Relaxed surfaces of Tm2Rh3Ge (R-3m)

Miller indices refer to the conventional cell with roughly a = 5.5 Å, c = 11.7 Å. A slab's termination, or an adsorbate's site, needn't be the most stable one. Unless it was free, the lattice is the bulk crystal's, which may come from another functional.

A (01-12) slab (8 Ge, 24 Rh and 16 Tm atoms), relaxed in r2SCAN:
48
Lattice="5.0272 0 0 0 11.0546 0 0 0 30.0947" pbc="T T F"
Ge 3.005 8.291 7.749
Rh 0.387 8.291 7.838
Tm 4.55 5.634 8.594
Tm 4.55 10.948 8.594
Rh 2.076 6.889 9.519
Rh 2.076 9.692 9.519
Rh 2.066 1.477 9.592
Rh 2.066 4.051 9.592
Tm 4.767 2.764 10.419
Tm 4.736 8.291 10.432
Ge 1.061 0.031 11.348
Ge 1.061 5.496 11.348
Rh 3.603 5.532 11.295
Rh 3.603 11.049 11.295
Tm 2.408 2.764 12.295
Tm 2.386 8.291 12.31
Rh 0.068 1.383 13.202
Rh 0.068 4.145 13.202
Rh 0.061 6.902 13.203
Rh 0.061 9.68 13.203
Tm 2.746 0.007 14.077
Tm 2.746 5.52 14.077
Rh 1.566 2.764 15.049
Rh 1.584 8.291 15.045
Ge 4.1 8.291 15.042
Ge 4.077 2.764 15.052
Tm 0.404 5.535 16.017
Tm 0.404 11.047 16.017
Rh 3.089 1.374 16.891
Rh 3.089 4.153 16.891
Rh 3.082 6.91 16.892
Rh 3.082 9.672 16.892
Tm 0.764 2.764 17.785
Tm 0.742 8.291 17.8
Ge 2.089 5.559 18.747
Ge 2.089 11.023 18.747
Rh 4.574 0.005 18.8
Rh 4.574 5.522 18.8
Tm 3.441 2.764 19.662
Tm 3.41 8.291 19.676
Rh 1.084 7.004 20.503
Rh 1.084 9.578 20.503
Rh 1.074 1.362 20.576
Rh 1.074 4.165 20.576
Tm 3.627 0.107 21.501
Tm 3.627 5.42 21.501
Ge 0.145 2.764 22.346
Rh 2.763 2.764 22.257

A (01-12) slab (4 Ge, 12 Rh and 8 Tm atoms), relaxed in r2SCAN with the first 9 atoms held:
24
Lattice="5.0272 0 0 0 5.5273 0 0 0 29.133" pbc="T T F"
Rh 0.056 1.382 12.236
Rh 0.056 4.145 12.236
Tm 2.746 0 13.124
Rh 1.575 2.764 14.086
Ge 4.089 2.764 14.086
Tm 0.404 0 15.047
Rh 3.094 1.382 15.935
Rh 3.094 4.145 15.935
Tm 0.757 2.764 16.823
Tm 4.195 0 7.746
Rh 2.058 1.476 8.617
Rh 2.058 4.051 8.617
Tm 4.746 2.764 9.495
Ge 1.044 0 10.341
Rh 3.571 0 10.383
Tm 2.389 2.764 11.361
Ge 2.106 0 17.764
Rh 4.58 0 17.841
Tm 3.443 2.764 18.766
Rh 1.05 1.368 19.604
Rh 1.05 4.159 19.604
Tm 3.545 0 20.648
Rh 2.734 2.764 21.326
Ge 0.122 2.764 21.376

A (10-11) slab (8 Ge, 24 Rh and 16 Tm atoms), relaxed in r2SCAN with the first 26 atoms held:
48
Lattice="5.0272 0 0 -1.05 9.2343 0 0 0 33.0111" pbc="T T F"
Tm 0.293 3.501 12.078
Tm 2.282 8.118 12.078
Rh 2.983 1.963 12.653
Rh -0.056 6.58 12.653
Tm 0.646 0.425 13.229
Tm 2.634 5.042 13.229
Rh 2.983 0.309 14.867
Rh 1.464 2.617 14.867
Ge 3.977 2.617 14.867
Rh -0.056 4.926 14.867
Ge 0.939 7.235 14.867
Rh 3.452 7.235 14.867
Tm 0.293 0.193 16.506
Tm 2.282 4.81 16.506
Rh -0.056 3.272 17.081
Rh 1.933 7.889 17.081
Tm 2.634 1.734 17.657
Tm -0.404 6.351 17.657
Rh -0.056 1.618 19.295
Ge 0.939 3.926 19.295
Rh 3.452 3.926 19.295
Rh 1.933 6.235 19.295
Rh 0.414 8.543 19.295
Ge 2.927 8.543 19.295
Tm 2.282 1.502 20.933
Tm 4.27 6.119 20.933
Tm 3.318 2.15 7.883
Rh 0.983 1.013 8.249
Rh 3.189 4.975 8.198
Tm 0.717 3.998 8.754
Tm 2.344 8.064 8.843
Rh 4.421 1.217 10.421
Ge 4.018 5.938 10.405
Rh -0.101 8.238 10.39
Ge 1.936 1.309 10.483
Rh 2.988 3.616 10.503
Rh 1.523 5.926 10.502
Rh 1.945 4.546 21.52
Rh 3.952 9.231 21.487
Tm 4.617 3.059 21.974
Tm 1.595 7.641 22.424
Rh 4.026 7.528 23.546
Rh 3.581 0.821 23.621
Rh 0.329 5.176 23.632
Ge 1.041 0.635 23.729
Ge 2.901 5.265 23.747
Rh 1.965 2.932 23.772
Tm 4.472 2.966 25.084

A (11-23) slab (10 Ge, 30 Rh and 20 Tm atoms), relaxed in r2SCAN:
60
Lattice="5.0272 0 0 1.05 18.1571 0 0 0 26.5594" pbc="T T F"
Rh 4.089 1.953 8.008
Tm 4.595 6.842 8.56
Tm 2.461 15.965 8.575
Ge 2.998 4.091 8.724
Ge 1.06 13.136 8.811
Tm 1.712 1.288 8.867
Rh 0.445 4.111 8.852
Rh 2.136 8.841 8.869
Rh 3.488 12.927 8.91
Rh 5.054 17.68 8.85
Tm 4.955 10.275 9.014
Rh 2.11 6.136 9.857
Rh 5.029 15.072 9.903
Tm 4.35 1.849 10.746
Tm 2.559 10.965 10.841
Rh 2.045 3.615 11.014
Ge 1.122 8.098 11.032
Rh 3.672 8.065 10.981
Rh 1.559 17.034 11.011
Ge 4.037 17.141 11.004
Rh 5.185 12.567 11.058
Tm 4.693 5.125 11.263
Tm 2.749 14.183 11.286
Rh 1.992 1.01 12.075
Rh 5.162 10.079 12.18
Tm 2.349 5.939 13.012
Tm 5.435 15.013 13.037
Ge 0.99 3.007 13.239
Rh 3.502 3.017 13.254
Rh 5.083 7.553 13.28
Rh 1.636 12.089 13.305
Ge 4.148 12.099 13.32
Rh 3.094 16.632 13.28
Tm 4.731 0.093 13.523
Tm 2.79 9.167 13.548
Rh 5.003 5.027 14.379
Rh 3.147 14.096 14.485
Tm 2.389 0.923 15.273
Tm 5.472 9.981 15.296
Rh 4.981 2.539 15.502
Ge 4.017 7.008 15.528
Rh 3.093 11.491 15.545
Rh 4.629 16.229 15.548
Rh 1.466 7.041 15.579
Ge 2.151 16.122 15.555
Tm 2.579 4.141 15.718
Tm 0.788 13.257 15.814
Rh 0.109 0.034 16.656
Rh 3.028 8.97 16.703
Tm 5.21 4.831 17.546
Rh 1.651 2.179 17.65
Ge 4.079 1.97 17.748
Rh 3.002 6.265 17.69
Rh 4.693 10.995 17.708
Tm 3.426 13.818 17.693
Rh 1.135 15.583 17.709
Ge 2.141 11.015 17.835
Tm 0.543 8.264 18
Tm 3.728 17.298 17.984
Rh 1.05 13.153 18.551

A (20-25) slab (14 Ge, 42 Rh and 28 Tm atoms), relaxed in r2SCAN:
84
Lattice="5.5273 0 0 0 22.2714 0 0 0 26.9883" pbc="T T F"
Ge 0 0.11 7.747
Tm 2.764 15.986 8.102
Tm 0 4.743 8.194
Rh 2.764 18.879 8.544
Rh 0 7.688 8.62
Rh 1.402 1.952 8.684
Rh 4.125 1.952 8.684
Rh 1.411 13.129 8.731
Rh 4.117 13.129 8.731
Tm 2.764 21.569 8.77
Tm 0 10.329 8.987
Ge 0 15.038 9.267
Tm 0 19.458 9.28
Ge 2.764 3.865 9.386
Tm 2.764 8.236 9.398
Rh 2.764 11.264 10.014
Rh 0 0.112 10.165
Rh 1.391 16.951 10.172
Rh 4.136 16.951 10.172
Rh 1.363 5.728 10.28
Rh 4.164 5.728 10.28
Tm 2.764 14.211 10.788
Tm 0 2.967 10.875
Ge 0 7.685 11.023
Ge 2.764 18.898 10.969
Tm 0 12.465 11.128
Tm 2.764 1.198 11.238
Rh 1.404 9.578 11.722
Rh 4.124 9.578 11.722
Rh 0 15.28 11.809
Rh 1.353 20.732 11.778
Rh 4.175 20.732 11.778
Rh 2.764 4.05 11.931
Tm 0 18.061 12.383
Tm 2.764 6.848 12.462
Ge 2.764 11.568 12.51
Ge 0 0.429 12.687
Tm 2.764 16.31 12.965
Tm 0 5.105 13.08
Rh 1.388 13.496 13.431
Rh 4.139 13.496 13.431
Rh 0 7.918 13.494
Rh 2.764 19.054 13.494
Rh 1.388 2.34 13.558
Rh 4.139 2.34 13.558
Tm 0 10.731 13.909
Tm 2.764 21.798 14.023
Ge 0 15.408 14.302
Ge 2.764 4.269 14.478
Tm 2.764 8.988 14.526
Tm 0 20.047 14.605
Rh 2.764 11.787 15.057
Rh 0 0.556 15.179
Rh 1.353 17.375 15.211
Rh 4.175 17.375 15.211
Rh 1.404 6.259 15.266
Rh 4.124 6.259 15.266
Tm 2.764 14.638 15.75
Tm 0 3.371 15.86
Ge 0 8.152 15.965
Ge 2.764 19.21 16.019
Tm 0 12.869 16.113
Tm 2.764 1.625 16.2
Rh 1.363 10.108 16.708
Rh 4.164 10.108 16.708
Rh 0 15.724 16.823
Rh 1.391 21.157 16.817
Rh 4.136 21.157 16.817
Rh 2.764 4.572 16.974
Tm 2.764 7.6 17.591
Ge 2.764 11.971 17.603
Ge 0 0.798 17.721
Tm 0 18.65 17.709
Tm 0 5.507 18.001
Tm 2.764 16.539 18.219
Rh 1.411 2.707 18.257
Rh 4.117 2.707 18.257
Rh 1.402 13.884 18.305
Rh 4.125 13.884 18.305
Rh 0 8.148 18.369
Rh 2.764 19.228 18.444
Tm 0 11.093 18.794
Tm 2.764 22.122 18.886
Ge 0 15.726 19.241

A (01-15) slab (10 Ge, 30 Rh and 20 Tm atoms), relaxed in r2SCAN:
60
Lattice="9.2938 0 0 -3.2872 10.5545 0 0 0 25.7774" pbc="T T F"
Rh 1.558 3.369 7.975
Tm 6.376 1.567 8.414
Tm 4.405 7.285 8.512
Ge 2.1 9.259 8.597
Ge 3.718 4.103 8.692
Tm 2.833 0.962 8.916
Rh -0.141 1.492 8.89
Rh -0.887 3.997 8.929
Tm 1.149 6.087 8.899
Rh -1.699 6.796 8.91
Rh -2.487 9.246 8.889
Rh 5.954 4.813 9.651
Rh 4.346 9.943 9.671
Tm -0.378 8.574 10.531
Tm 1.292 3.306 10.622
Rh 5.143 0.171 10.655
Rh 4.399 2.769 10.667
Rh 2.643 8.02 10.733
Ge 0.492 0.141 10.803
Ge -1.148 5.451 10.84
Rh 3.484 5.471 10.753
Tm 7.454 2.363 11.122
Tm 5.832 7.591 11.155
Rh 2.697 0.842 11.765
Rh 1.049 6.12 11.818
Tm 5.53 4.624 12.463
Tm 3.911 9.911 12.509
Ge 4.879 1.458 12.847
Rh 0.215 1.507 12.877
Rh -0.598 4.156 12.889
Rh -1.411 6.804 12.901
Ge 3.219 6.854 12.93
Rh -2.242 9.433 12.889
Tm 2.568 3.687 13.314
Tm 0.899 8.955 13.268
Rh 7.049 2.191 13.96
Rh 5.4 7.469 14.012
Tm 2.266 0.721 14.623
Tm 0.644 5.948 14.655
Ge -0.048 2.861 14.937
Rh 5.455 0.292 15.045
Rh 4.613 2.84 15.025
Ge -1.688 8.17 14.974
Rh 3.698 5.542 15.111
Rh 2.954 8.14 15.123
Tm 6.806 5.005 15.155
Tm 5.188 10.291 15.246
Rh 2.144 3.499 16.126
Rh 0.465 8.923 16.106
Rh -0.309 4.314 16.849
Rh 0.502 1.516 16.867
Tm 6.949 2.224 16.878
Rh -1.055 6.819 16.887
Tm 5.265 7.349 16.861
Rh -1.996 9.62 16.889
Ge 4.38 4.208 17.086
Ge 2.71 9.606 17.181
Tm 3.693 1.026 17.265
Tm 1.722 6.744 17.363
Rh 6.54 4.942 17.803

A (21-31) slab (12 Ge, 36 Rh and 24 Tm atoms), relaxed in r2SCAN:
72
Lattice="5.0272 0 0 1.8773 22.8701 0 0 0 26.0269" pbc="T T F"
Rh 2.786 5.234 8.046
Tm 4.381 11.357 8.12
Tm 3.463 0.14 8.203
Ge 1.863 2.936 8.62
Ge 2.889 14.227 8.611
Rh 5.096 8.276 8.653
Rh 6.053 19.785 8.665
Rh 4.349 2.815 8.784
Rh 5.363 14.138 8.757
Tm 5.277 5.484 9.132
Tm 6.207 16.946 9.161
Rh 1.936 12.097 9.327
Rh 0.956 0.805 9.417
Tm 3.574 19.091 9.542
Tm 2.656 7.501 9.586
Rh 3.8 15.985 10.068
Ge 0.998 9.985 10.271
Ge 1.905 21.554 10.337
Rh 3.526 10.04 10.374
Rh 4.436 21.589 10.4
Rh 2.94 4.307 10.534
Tm 4.301 12.696 11.009
Tm 3.313 1.381 11.139
Rh 4.96 7.945 11.34
Rh 5.88 19.466 11.306
Tm 1.569 14.623 11.404
Tm 0.624 3.212 11.539
Rh 1.935 11.541 12.022
Rh 2.372 17.301 12.015
Ge 4.882 17.295 12
Rh 0.977 0.201 12.108
Rh 1.453 5.829 12.235
Ge 3.97 5.833 12.223
Tm 3.216 19.942 12.735
Tm 2.275 8.506 12.751
Rh 3.93 15.142 12.8
Rh 2.975 3.72 13.227
Tm 4.629 10.356 13.276
Tm 5.566 21.79 13.292
Ge 2.934 13.029 13.804
Rh 5.451 13.034 13.792
Rh 5.927 18.662 13.919
Ge 2.022 1.567 14.027
Rh 4.533 1.561 14.011
Rh 4.97 7.321 14.005
Tm 6.281 15.65 14.488
Tm 5.336 4.239 14.622
Rh 1.945 10.918 14.687
Rh 2.901 22.267 14.72
Tm 3.591 17.481 14.887
Tm 2.604 6.166 15.018
Rh 3.964 14.555 15.493
Rh 4.345 20.143 15.627
Rh 3.378 8.822 15.653
Ge 1.849 20.179 15.69
Ge 0.88 8.878 15.756
Rh 3.104 2.878 15.959
Tm 4.248 11.362 16.441
Tm 5.208 22.641 16.485
Rh 5.949 18.057 16.61
Rh 4.968 6.766 16.7
Tm 0.697 1.916 16.866
Tm 1.628 13.379 16.894
Rh 2.555 16.047 17.243
Rh 1.541 4.725 17.27
Ge 4.015 4.636 17.416
Rh 1.809 10.586 17.374
Ge 5.041 15.927 17.407
Rh 2.728 21.948 17.362
Tm 3.442 18.722 17.824
Tm 2.524 7.506 17.907
Rh 4.118 13.629 17.981

A (12-32) slab (12 Ge, 36 Rh and 24 Tm atoms), relaxed in r2SCAN:
72
Lattice="9.2938 0 0 1.5834 12.8002 0 0 0 25.6671" pbc="T T F"
Ge 9.163 0.059 7.838
Rh 4.653 0.483 7.967
Tm 6.86 2.113 8.206
Tm 3.111 8.565 8.34
Rh 0.718 2.178 8.61
Rh 6.109 8.402 8.719
Rh 8.626 12.054 8.723
Rh 3.44 5.715 8.847
Tm 3.592 2.807 8.915
Tm 8.909 9.212 9.099
Ge 1.193 4.644 9.319
Ge 6.443 10.92 9.303
Rh 1.753 10.951 9.321
Rh 5.646 4.523 9.4
Tm 7.777 6.201 9.51
Tm 3.978 12.707 9.488
Rh 1.358 7.006 9.985
Rh 8.273 3.63 10.217
Rh 4.334 10.054 10.259
Rh 5.526 0.523 10.418
Tm 8.675 0.916 10.702
Tm 4.849 7.278 10.755
Ge 2.128 9.171 11.091
Ge 6.062 2.815 11.157
Rh 1.404 2.902 11.159
Rh 6.793 9.314 11.227
Tm 3.449 4.723 11.564
Tm 8.858 11.192 11.642
Rh 6.631 5.115 11.907
Rh 2.677 11.513 11.863
Rh 3.837 1.96 12.023
Rh 9.222 8.343 11.965
Tm 9.58 5.515 12.265
Tm 5.726 11.917 12.305
Rh 2.416 7.307 12.68
Ge 1.645 0.983 12.799
Ge 7.081 7.398 12.868
Rh 6.31 1.073 12.988
Tm 8.44 2.865 13.402
Tm 4.583 9.264 13.362
Rh 4.889 6.42 13.644
Rh 8.797 0.037 13.702
Rh 2.095 3.265 13.76
Rh 7.633 9.667 13.804
Tm 1.452 9.988 14.025
Tm 5.276 3.657 14.103
Rh 3.516 11.867 14.44
Rh 7.322 5.479 14.508
Ge 2.664 5.565 14.51
Ge 8.181 12.009 14.576
Tm 3.877 1.102 14.912
Tm 9.344 7.464 14.965
Rh 3.2 7.857 15.249
Rh 5.975 11.126 15.408
Rh 9.746 4.75 15.45
Rh 7.368 1.374 15.682
Tm 0.949 2.179 16.157
Tm 6.331 8.473 16.179
Ge 7.533 3.736 16.348
Rh 3.08 3.857 16.267
Rh 8.556 10.229 16.346
Ge 3.867 10.261 16.364
Tm 10.694 11.969 16.569
Rh 5.285 2.665 16.82
Tm 5.134 5.573 16.753
Rh 1.683 9.126 16.944
Rh 4.201 12.779 16.948
Rh 8.008 6.202 17.057
Tm 7.199 12.615 17.327
Tm 1.866 6.267 17.461
Rh 4.073 7.897 17.7
Ge 8.857 8.321 17.829
